Relaxed structures from a DFT study of an N vacancy near the interface of Si3N4 on Si(001)

They can include metastable forms and reference structures, such as a clean host or a free molecule. Learned potentials proposed many of the starting structures, and made any amorphous part.

A periodic cell (H18N71Si163, net moment 1 μB), relaxed in r2SCAN:
252
Lattice="11.5491 0 0 0 11.5491 0 0.5542 0.4135 28.1478" pbc="T T T"
Si 6.587 8.957 0.044
N 6.697 3.596 0.075
N 6.596 10.641 0.111
N 11.42 4.818 0.231
H 0.146 5.79 0.321
N 4.224 0.231 0.549
Si 9.749 0.423 0.751
Si 9.726 8.429 0.95
Si 9.859 4.49 1.02
Si 2.579 0.074 1.133
Si 3.399 4.105 1.305
Si 2.95 7.974 1.376
Si 5.702 11.44 1.392
Si 1.867 2.292 1.456
Si 5.755 3.862 1.52
Si 5.309 7.903 1.61
Si 9.918 2.339 2.21
Si 9.847 6.384 2.363
Si 9.68 10.197 2.448
Si 2.427 5.977 2.48
Si 6.032 5.933 2.645
Si 2.252 9.854 2.632
Si 6.103 1.888 2.663
Si 5.808 9.756 2.964
Si 0.363 2.298 3.481
Si 0.309 6.121 3.653
Si 0.156 9.953 3.742
Si 8.115 2.148 3.798
Si 8.023 6.132 3.849
Si 4.199 2.032 4.019
Si 7.916 9.902 3.976
Si 4.15 5.978 4.06
Si 3.935 9.857 4.257
Si 0.297 0.376 5.036
Si 0.278 4.145 4.996
Si 8.003 4.115 5.127
Si 0.259 7.992 5.113
Si 7.998 0.298 5.278
Si 4.105 4.007 5.29
Si 7.955 7.967 5.295
Si 4.065 7.87 5.437
Si 4.053 0.255 5.487
Si 2.108 4.083 6.527
Si 9.935 4.101 6.471
Si 9.964 0.271 6.553
Si 6.086 4.082 6.561
Si 2.077 7.922 6.632
Si 9.922 7.929 6.566
Si 2.053 0.276 6.653
Si 6.08 0.27 6.683
Si 6.045 7.938 6.671
Si 9.893 2.213 7.902
Si 2.099 5.978 7.941
Si 9.891 5.99 7.911
Si 9.92 9.856 7.933
Si 2.083 2.213 7.968
Si 6.036 2.211 7.991
Si 6.023 5.985 7.964
Si 2.107 9.849 7.972
Si 6.041 9.855 8.007
Si 4.05 2.2 9.285
Si 7.98 2.202 9.307
Si 0.217 5.973 9.336
Si 4.051 5.996 9.276
Si 7.955 5.986 9.295
Si 4.063 9.832 9.303
Si 7.976 9.822 9.326
Si 0.196 2.202 9.353
Si 0.232 9.805 9.375
Si 4.05 0.234 10.597
Si 7.947 0.242 10.61
Si 11.757 0.23 10.642
Si 4.032 4.109 10.675
Si 7.929 4.111 10.711
Si 11.758 4.105 10.748
Si 0.22 7.857 10.745
Si 4.046 7.888 10.686
Si 7.926 7.871 10.709
Si 5.987 0.257 11.916
Si 2.141 0.24 11.969
Si 5.95 4.113 12.033
Si 9.838 11.712 11.983
Si 2.148 4.109 12.102
Si 9.834 4.103 12.096
Si 9.831 7.815 12.102
Si 2.155 7.858 12.121
Si 5.959 7.862 12.075
Si 9.827 2.093 13.281
Si 5.902 2.155 13.311
Si 2.096 9.879 13.331
Si 5.997 9.896 13.267
Si 2.166 2.132 13.364
Si 9.814 9.783 13.356
Si 5.905 5.941 13.545
Si 9.821 5.946 13.594
Si 2.164 5.955 13.605
Si 7.865 2.037 14.533
Si 11.744 2.04 14.604
Si 4.066 10.028 14.573
Si 7.873 9.749 14.676
Si 11.725 9.79 14.713
Si 4.042 2.203 14.796
Si 7.822 5.857 14.918
Si 11.779 5.936 14.988
Si 4.046 5.938 15.113
Si 7.846 11.729 15.921
Si 4.124 8.225 15.98
Si 11.643 11.732 16.021
Si 4.011 0.282 16.128
Si 7.854 3.751 16.087
Si 11.71 3.802 16.108
Si 7.764 7.872 16.147
Si 11.842 7.985 16.244
Si 3.99 3.808 16.578
H 9.609 9.784 17.138
Si 9.678 0.674 17.285
Si 9.782 3.153 17.285
Si 9.737 8.294 17.301
Si 2.355 8.668 17.403
Si 6.021 11.696 17.388
Si 1.984 11.778 17.408
Si 5.899 8.522 17.482
Si 6.15 3.214 17.652
Si 1.79 3.298 17.741
N 6.074 10.129 18.183
N 2.095 10.233 18.264
N 6.255 1.542 18.458
N 1.61 1.628 18.49
N 2.763 7.414 18.553
N 5.637 7.37 18.763
N 9.779 3.982 18.881
H 6.386 6.692 18.87
H 11.572 7.157 18.884
H 6.809 10.098 18.902
N 6.62 4.322 18.96
N 1.314 4.503 18.952
Si 4.164 6.807 19.427
N 11.106 9.861 19.443
Si 9.902 11.126 19.4
N 3.995 5.074 19.453
Si 1.338 7.305 19.534
Si 9.797 8.681 19.611
Si 8.197 4.04 19.676
Si 11.304 4.231 19.769
Si 1.219 10.122 19.791
Si 0.752 1.345 20.053
N 8.72 10.043 20.113
N 10.639 0.841 20.234
Si 6.376 1.663 20.222
Si 5.343 4.279 20.21
Si 2.446 4.863 20.278
H 10.015 1.623 20.402
N 7.787 2.591 20.614
N 1.611 8.705 20.55
N 5.065 2.68 20.707
N 0.465 2.901 20.662
N 1.715 6.304 20.814
N 1.558 11.507 20.802
H 3.971 10.216 20.853
N 9.253 7.72 20.973
H 6.08 8.644 21.011
N 8.348 5.019 21.09
N 4.132 7.127 21.21
N 10.912 5.042 21.279
N 5.946 0.536 21.511
Si 2.553 7.687 21.529
Si 8.304 9.171 21.581
N 5.739 5.06 21.706
H 6.462 5.768 21.656
Si 9.548 6.115 21.691
N 6.579 9.19 21.712
N 3.04 4.33 21.833
N 3.952 10.346 21.867
Si 11.2 3.458 22.048
Si 8.244 3.563 21.998
Si 4.841 1.772 22.166
Si 2.616 11.421 22.22
Si 4.236 5.653 22.26
Si 5.659 10.537 22.282
N 3.129 1.524 22.367
N 9.732 2.756 22.381
H 11.533 8.678 22.459
H 10.947 11.521 22.734
Si 2.444 3.047 22.843
N 11.246 7.894 23.035
N 2.368 7.987 23.12
N 0.757 2.985 23.22
N 8.906 9.476 23.216
N 9.192 6.371 23.426
N 7.925 3.758 23.711
N 10.821 11.456 23.744
N 8.165 0.891 23.811
N 5.394 2.021 23.83
Si 9.756 8.023 23.821
N 2.038 10.745 23.769
Si 9.041 2.363 23.889
Si 1.045 7.349 23.919
N 4.136 5.862 23.975
N 5.999 10.786 23.995
N 1.257 5.704 24.094
Si 9.164 11.023 24.134
H 4.393 7.858 24.288
Si 2.62 9.169 24.306
Si 6.541 0.85 24.424
N 3.01 3.452 24.388
Si 8.297 5.274 24.5
H 0.504 5.221 24.582
N 4.259 8.78 24.694
Si 0.716 11.433 24.706
Si 11.899 2.659 24.836
Si 2.713 5.111 24.769
N 6.934 6.216 24.95
N 10.191 2.431 25.078
Si 4.397 2.753 25.102
Si 5.382 5.568 25.123
N 1.36 8.35 25.312
Si 5.524 9.724 25.284
N 1.229 1.366 25.436
N 10.048 8.319 25.54
N 8.762 10.778 25.809
N 11.863 3.98 25.925
N 5.091 4.088 25.931
N 9.026 4.815 26.032
N 11.805 10.63 26.098
N 6.573 0.991 26.167
Si 11.617 8.951 26.237
N 3.865 1.628 26.288
Si 10.216 3.64 26.266
N 6.947 8.792 26.288
Si 8.783 9.17 26.327
N 2.644 5.215 26.506
Si 6.672 7.034 26.492
N 4.766 10.533 26.543
N 5.076 6.498 26.631
Si 2.225 1.499 26.834
Si 5.045 0.599 26.979
H 3.99 10.047 26.971
Si 8.016 11.91 26.989
Si 1.337 4.349 27.233
Si 4.23 5.081 27.188
H 10.163 3.243 27.668
Si 8.503 5.061 27.702
N 7.737 6.574 27.716
N 9.089 1.277 27.831
Si 12.016 10.959 27.782
N 1.773 2.816 27.915
N 2.106 11.637 27.879
H 8.361 7.308 28.041
N 8.854 8.977 28.041
N 11.611 9.16 28.002
H 7.458 3.022 28.077
H 3.085 8.426 28.095

A periodic cell (H18N71Si163, charge -2, net moment 1 μB), relaxed in r2SCAN:
252
Lattice="11.5491 0 0 0 11.5491 0 0.5542 0.4135 28.1478" pbc="T T T"
N 6.679 3.602 0.072
Si 6.584 8.966 0.059
N 6.589 10.651 0.119
N 11.416 4.838 0.155
H 0.111 5.82 0.2
N 4.209 0.284 0.529
Si 9.771 0.431 0.751
Si 9.902 4.486 0.995
Si 9.738 8.438 0.956
Si 2.56 0.121 1.143
Si 3.345 4.053 1.278
Si 2.938 7.946 1.38
Si 5.683 11.475 1.388
Si 5.72 3.88 1.511
Si 5.301 7.901 1.615
Si 9.996 2.34 2.206
Si 2.345 2.15 2.333
Si 9.862 6.374 2.353
Si 2.421 5.94 2.469
Si 9.69 10.204 2.456
Si 6.033 5.929 2.647
Si 2.25 9.844 2.602
Si 6.093 1.913 2.68
Si 5.793 9.772 2.951
Si 0.338 2.262 3.65
Si 0.313 6.103 3.662
Si 8.136 2.158 3.776
Si 8.031 6.129 3.841
Si 0.165 9.945 3.752
Si 4.102 2.013 3.956
Si 7.907 9.907 3.965
Si 4.143 5.953 4.055
Si 3.92 9.845 4.248
Si 0.27 0.329 5.119
Si 8.009 4.114 5.129
Si 0.266 4.158 5.069
Si 0.259 7.979 5.121
Si 7.992 0.305 5.269
Si 4.114 3.979 5.288
Si 7.955 7.967 5.287
Si 4.06 7.855 5.427
Si 4.051 0.25 5.472
Si 9.918 4.11 6.506
Si 9.931 0.249 6.588
Si 2.128 4.08 6.551
Si 6.083 4.077 6.56
Si 2.081 7.911 6.639
Si 9.917 7.927 6.569
Si 2.068 0.257 6.677
Si 6.067 0.265 6.673
Si 6.042 7.931 6.663
Si 9.889 2.206 7.916
Si 9.879 5.998 7.931
Si 2.094 2.203 7.98
Si 6.041 2.203 7.99
Si 2.107 5.975 7.958
Si 6.023 5.979 7.962
Si 2.113 9.833 7.986
Si 9.901 9.841 7.952
Si 6.038 9.851 7.999
Si 4.06 2.192 9.295
Si 7.978 2.198 9.316
Si 0.216 5.973 9.343
Si 4.058 5.992 9.29
Si 7.945 5.988 9.309
Si 4.068 9.819 9.313
Si 7.96 9.811 9.337
Si 0.2 2.195 9.36
Si 0.227 9.799 9.379
Si 4.055 0.225 10.605
Si 7.944 0.235 10.615
Si 0.211 0.224 10.65
Si 4.038 4.102 10.686
Si 7.927 4.106 10.719
Si 4.05 7.882 10.701
Si 7.913 7.868 10.727
Si 0.211 4.101 10.753
Si 0.217 7.856 10.754
Si 5.99 0.251 11.924
Si 2.145 0.235 11.977
Si 5.955 4.109 12.042
Si 9.837 11.708 11.985
Si 2.15 4.107 12.106
Si 9.835 4.101 12.097
Si 9.827 7.811 12.105
Si 2.152 7.856 12.127
Si 5.956 7.854 12.092
Si 5.901 2.15 13.317
Si 9.826 2.09 13.282
Si 2.101 9.875 13.339
Si 6.002 9.89 13.274
Si 2.167 2.13 13.37
Si 9.816 9.78 13.358
Si 5.902 5.933 13.555
Si 9.822 5.944 13.595
Si 2.161 5.956 13.609
Si 7.866 2.032 14.539
Si 11.742 2.039 14.608
Si 4.072 10.028 14.581
Si 7.878 9.745 14.681
Si 11.728 9.79 14.719
Si 4.042 2.203 14.805
Si 7.824 5.852 14.923
Si 11.774 5.937 14.995
Si 4.042 5.936 15.123
Si 7.85 11.723 15.926
Si 4.128 8.222 15.983
Si 11.644 11.731 16.026
Si 4.011 0.283 16.133
Si 7.855 3.75 16.088
Si 11.711 3.802 16.111
Si 7.768 7.869 16.151
Si 11.845 7.985 16.25
Si 3.989 3.807 16.584
H 9.598 9.785 17.164
Si 9.679 0.674 17.292
Si 9.784 3.15 17.285
Si 9.738 8.294 17.307
Si 2.359 8.674 17.401
Si 6.023 11.692 17.387
Si 1.987 11.779 17.408
Si 5.904 8.52 17.482
Si 6.152 3.211 17.647
Si 1.793 3.298 17.737
N 6.07 10.127 18.191
N 2.097 10.236 18.27
N 6.265 1.537 18.457
N 1.611 1.627 18.492
N 2.771 7.421 18.554
N 5.647 7.37 18.767
N 9.778 3.987 18.878
N 1.317 4.507 18.949
H 6.388 6.68 18.858
H 11.578 7.159 18.885
H 6.806 10.095 18.908
N 6.624 4.32 18.957
N 3.999 5.077 19.444
Si 4.17 6.809 19.425
Si 9.904 11.123 19.403
Si 1.346 7.31 19.532
N 11.108 9.858 19.452
Si 9.798 8.678 19.617
Si 8.199 4.041 19.677
Si 11.305 4.235 19.762
Si 1.222 10.124 19.794
Si 0.752 1.345 20.051
N 8.722 10.041 20.119
N 10.64 0.835 20.241
Si 6.383 1.659 20.218
Si 5.344 4.275 20.201
Si 2.451 4.867 20.271
H 10.017 1.618 20.41
N 1.618 8.707 20.55
N 7.79 2.591 20.614
N 0.456 2.902 20.647
N 5.069 2.676 20.697
N 1.722 6.307 20.81
H 3.985 10.234 20.843
N 1.56 11.51 20.803
N 9.25 7.717 20.976
H 6.081 8.645 21.013
N 8.351 5.018 21.093
N 4.138 7.127 21.205
N 10.914 5.046 21.273
N 5.953 0.532 21.504
Si 2.56 7.688 21.528
H 6.476 5.757 21.645
Si 8.305 9.168 21.588
N 5.745 5.058 21.693
Si 9.551 6.115 21.697
N 6.58 9.189 21.714
N 3.051 4.329 21.819
N 3.958 10.348 21.858
Si 11.203 3.459 22.04
Si 8.247 3.561 22.001
Si 4.852 1.772 22.161
Si 2.623 11.422 22.221
Si 4.248 5.653 22.256
Si 5.662 10.538 22.286
N 3.14 1.525 22.362
N 9.735 2.757 22.378
H 11.525 8.707 22.482
H 10.943 11.498 22.73
Si 2.449 3.05 22.837
N 11.243 7.902 23.031
N 2.373 7.993 23.115
N 0.763 2.98 23.196
N 8.901 9.47 23.222
N 9.197 6.368 23.433
N 7.93 3.755 23.71
N 10.822 11.434 23.74
N 8.17 0.884 23.804
N 5.417 2.032 23.81
Si 9.759 8.022 23.832
N 2.043 10.739 23.757
Si 9.049 2.358 23.89
Si 1.047 7.351 23.91
N 1.267 5.706 24.034
N 4.158 5.871 23.964
N 5.995 10.785 24
Si 9.168 11.019 24.141
H 4.39 7.85 24.305
Si 2.622 9.17 24.306
Si 6.547 0.85 24.425
N 3.019 3.47 24.37
H 0.528 5.21 24.544
Si 8.298 5.267 24.511
Si 2.718 5.136 24.745
N 4.262 8.78 24.696
Si 0.726 11.442 24.698
Si 11.907 2.665 24.821
N 6.935 6.207 24.957
N 10.196 2.418 25.077
Si 4.395 2.743 25.083
Si 5.383 5.558 25.137
N 1.357 8.353 25.303
Si 5.532 9.714 25.295
N 1.244 1.368 25.386
N 10.055 8.327 25.545
N 11.852 4.035 25.845
N 8.768 10.778 25.816
N 5.072 4.075 25.929
N 9.017 4.802 26.038
N 11.832 10.64 26.097
N 6.584 0.984 26.164
N 3.882 1.558 26.193
Si 10.238 3.654 26.246
Si 11.627 8.966 26.243
N 6.956 8.781 26.285
Si 8.785 9.17 26.338
N 2.628 5.311 26.454
Si 6.678 7.021 26.507
N 5.087 6.475 26.65
N 4.796 10.504 26.578
Si 2.245 1.572 26.806
Si 5.043 0.592 26.964
H 4.003 10.031 26.989
Si 8.023 11.914 27.001
Si 1.362 4.337 27.177
Si 4.178 5.065 27.171
H 10.22 3.24 27.644
N 1.889 2.881 27.749
Si 8.507 5.045 27.716
N 7.758 6.571 27.719
N 9.096 1.279 27.843
Si 12.035 10.996 27.781
N 2.099 11.708 27.897
N 11.617 9.179 28.002
H 7.434 3.026 28.082
H 8.376 7.306 28.051
H 3.085 8.4 28.095
N 8.855 8.988 28.051

A periodic cell (H18N71Si163, charge -1), relaxed in r2SCAN:
252
Lattice="11.5491 0 0 0 11.5491 0 0.5542 0.4135 28.1478" pbc="T T T"
H 7.791 6.877 0.025
H 7.481 2.514 0.069
N 7.115 3.475 0.052
N 11.471 5.021 0.087
Si 6.555 8.958 0.067
N 6.554 10.644 0.13
H 0.212 5.981 0.235
N 4.15 0.207 0.572
Si 9.735 0.451 0.783
Si 2.461 3.495 0.902
Si 5.715 3.905 0.979
Si 9.994 4.595 0.973
Si 9.713 8.463 0.978
Si 2.536 11.533 1.225
Si 2.843 7.759 1.348
Si 5.654 11.461 1.41
Si 5.235 7.849 1.586
Si 9.985 2.391 2.184
Si 2.206 5.681 2.342
Si 9.812 6.41 2.388
Si 5.985 2.036 2.469
Si 5.936 5.798 2.493
Si 9.647 10.216 2.48
Si 2.297 1.905 2.588
Si 2.18 9.669 2.585
Si 5.742 9.723 2.93
Si 0.241 2.197 3.73
Si 8.025 2.206 3.665
Si 0.248 6.095 3.689
Si 7.902 6.096 3.772
Si 0.116 9.907 3.767
Si 4.023 5.814 3.883
Si 4.159 1.998 3.972
Si 7.844 9.882 3.958
Si 3.863 9.772 4.218
Si 0.205 4.14 5.084
Si 7.947 4.108 5.09
Si 0.191 7.954 5.144
Si 0.193 0.273 5.158
Si 7.908 0.325 5.193
Si 7.889 7.921 5.247
Si 4.065 3.959 5.276
Si 3.989 7.733 5.309
Si 4.021 0.192 5.438
Si 2.082 4.057 6.543
Si 6.037 4.056 6.54
Si 9.846 4.088 6.492
Si 9.829 0.227 6.569
Si 2.053 7.876 6.602
Si 5.96 7.873 6.597
Si 9.837 7.897 6.559
Si 2.037 0.241 6.658
Si 6.023 0.231 6.651
Si 9.828 2.184 7.902
Si 2.07 5.957 7.945
Si 5.982 5.956 7.945
Si 9.827 5.974 7.924
Si 9.828 9.815 7.937
Si 2.053 2.182 7.971
Si 5.992 2.178 7.967
Si 2.089 9.804 7.954
Si 5.989 9.8 7.955
Si 4.021 2.177 9.283
Si 7.923 2.174 9.306
Si 11.701 2.175 9.338
Si 4.022 5.976 9.274
Si 7.9 5.969 9.301
Si 11.725 5.954 9.326
Si 0.187 9.779 9.338
Si 4.036 9.803 9.292
Si 7.901 9.778 9.324
Si 4.027 0.209 10.588
Si 7.903 0.21 10.6
Si 11.728 0.201 10.622
Si 4.008 4.09 10.672
Si 7.89 4.088 10.708
Si 11.726 4.083 10.735
Si 7.881 7.847 10.721
Si 11.736 7.843 10.731
Si 4.024 7.869 10.684
Si 5.958 0.241 11.919
Si 2.115 0.222 11.955
Si 5.922 4.099 12.038
Si 9.809 11.69 11.965
Si 2.12 4.095 12.092
Si 9.806 4.086 12.087
Si 2.127 7.848 12.11
Si 5.927 7.847 12.088
Si 9.803 7.803 12.096
Si 5.886 2.141 13.312
Si 9.812 2.074 13.268
Si 2.08 9.868 13.326
Si 5.98 9.884 13.274
Si 2.151 2.118 13.353
Si 9.8 9.771 13.353
Si 2.146 5.946 13.595
Si 5.886 5.928 13.553
Si 9.806 5.933 13.588
Si 7.856 2.029 14.529
Si 11.733 2.033 14.597
Si 4.05 10.024 14.575
Si 7.863 9.746 14.677
Si 11.713 9.785 14.712
Si 4.028 2.199 14.794
Si 7.812 5.853 14.918
Si 11.767 5.933 14.983
Si 4.029 5.933 15.113
Si 7.848 11.726 15.925
Si 4.122 8.223 15.981
Si 11.644 11.73 16.022
Si 4.011 0.282 16.129
Si 7.862 3.746 16.082
Si 11.719 3.799 16.102
Si 7.768 7.871 16.149
Si 11.845 7.983 16.246
Si 3.994 3.808 16.578
H 9.616 9.789 17.129
Si 9.683 0.68 17.286
Si 9.795 3.158 17.283
Si 9.742 8.3 17.305
Si 2.363 8.675 17.411
Si 6.025 11.702 17.392
Si 1.99 11.785 17.409
Si 5.905 8.526 17.479
Si 6.164 3.217 17.652
Si 1.806 3.311 17.743
N 6.074 10.133 18.184
N 2.107 10.243 18.268
N 6.269 1.547 18.462
N 1.624 1.638 18.488
N 2.777 7.43 18.564
N 5.653 7.379 18.763
N 9.802 3.998 18.872
H 6.394 6.688 18.85
H 11.591 7.174 18.903
H 6.804 10.1 18.907
N 6.642 4.33 18.952
N 1.34 4.524 18.953
N 4.019 5.09 19.449
Si 4.182 6.823 19.437
N 11.127 9.88 19.445
Si 9.922 11.147 19.404
Si 1.358 7.322 19.552
Si 9.814 8.705 19.611
Si 8.221 4.056 19.671
Si 11.327 4.249 19.765
Si 1.24 10.139 19.803
Si 0.776 1.36 20.057
N 8.739 10.069 20.116
N 10.662 0.859 20.232
Si 6.405 1.675 20.229
Si 5.367 4.293 20.207
Si 2.476 4.882 20.287
H 10.041 1.639 20.419
N 7.817 2.608 20.611
N 1.633 8.722 20.562
N 5.099 2.695 20.714
N 0.488 2.92 20.652
N 1.744 6.321 20.829
N 1.584 11.526 20.813
H 4.001 10.249 20.868
N 9.282 7.749 20.972
H 6.112 8.657 21.03
N 8.382 5.039 21.079
N 4.159 7.149 21.217
N 10.938 5.061 21.277
N 5.983 0.55 21.518
Si 2.58 7.708 21.547
H 6.516 5.781 21.633
Si 8.337 9.201 21.595
N 5.782 5.086 21.685
Si 9.573 6.145 21.686
N 6.612 9.21 21.725
N 3.093 4.357 21.834
N 3.981 10.374 21.882
Si 11.233 3.474 22.045
Si 8.281 3.584 21.995
Si 4.879 1.786 22.178
Si 2.647 11.451 22.239
Si 4.295 5.678 22.273
Si 5.689 10.554 22.302
N 3.164 1.553 22.367
N 9.765 2.766 22.374
H 11.568 8.714 22.49
H 10.992 11.523 22.782
Si 2.499 3.084 22.854
N 11.28 7.922 23.054
N 2.397 8.046 23.129
N 0.808 3.005 23.202
N 8.946 9.516 23.223
N 9.205 6.422 23.405
N 7.968 3.793 23.703
N 8.195 0.918 23.848
N 5.423 2.022 23.839
Si 9.787 8.06 23.836
N 2.08 10.797 23.801
N 10.864 11.482 23.793
Si 9.074 2.391 23.893
Si 1.087 7.387 23.937
N 4.229 5.886 23.984
N 6.029 10.793 24.014
N 1.354 5.747 24.06
Si 9.2 11.053 24.175
H 4.417 7.862 24.295
Si 2.653 9.209 24.333
N 3.067 3.492 24.393
Si 6.564 0.858 24.454
H 0.59 5.225 24.482
Si 8.332 5.322 24.486
N 4.287 8.782 24.709
Si 11.954 2.704 24.82
Si 2.809 5.17 24.777
Si 0.768 11.493 24.755
N 6.969 6.235 24.974
N 10.246 2.467 25.058
Si 4.436 2.763 25.12
Si 5.423 5.567 25.194
N 1.38 8.396 25.329
Si 5.548 9.726 25.305
N 1.258 1.435 25.493
N 10.07 8.366 25.557
N 11.91 4.071 25.843
N 8.777 10.799 25.846
N 5.182 4.054 25.95
N 9.148 4.918 25.964
N 11.859 10.678 26.135
N 6.559 0.982 26.192
Si 10.283 3.709 26.204
N 3.878 1.653 26.309
N 6.961 8.797 26.307
Si 11.639 9.001 26.263
Si 8.79 9.187 26.364
N 2.79 5.326 26.478
Si 6.725 7.027 26.531
N 4.747 10.534 26.542
N 5.153 6.448 26.718
Si 2.249 1.653 26.908
Si 5.018 0.594 27.005
H 4.04 9.991 27.022
Si 7.995 11.919 27.027
Si 1.396 4.548 27.093
Si 4.415 4.942 27.365
H 10.215 3.263 27.591
Si 8.704 5.103 27.657
N 7.823 6.552 27.717
Si 11.992 11.037 27.817
N 9.06 1.291 27.875
N 1.901 3.085 27.856
N 11.596 9.219 28.027
N 2.032 11.818 27.977
H 3.017 8.357 28.064
N 8.835 9 28.078
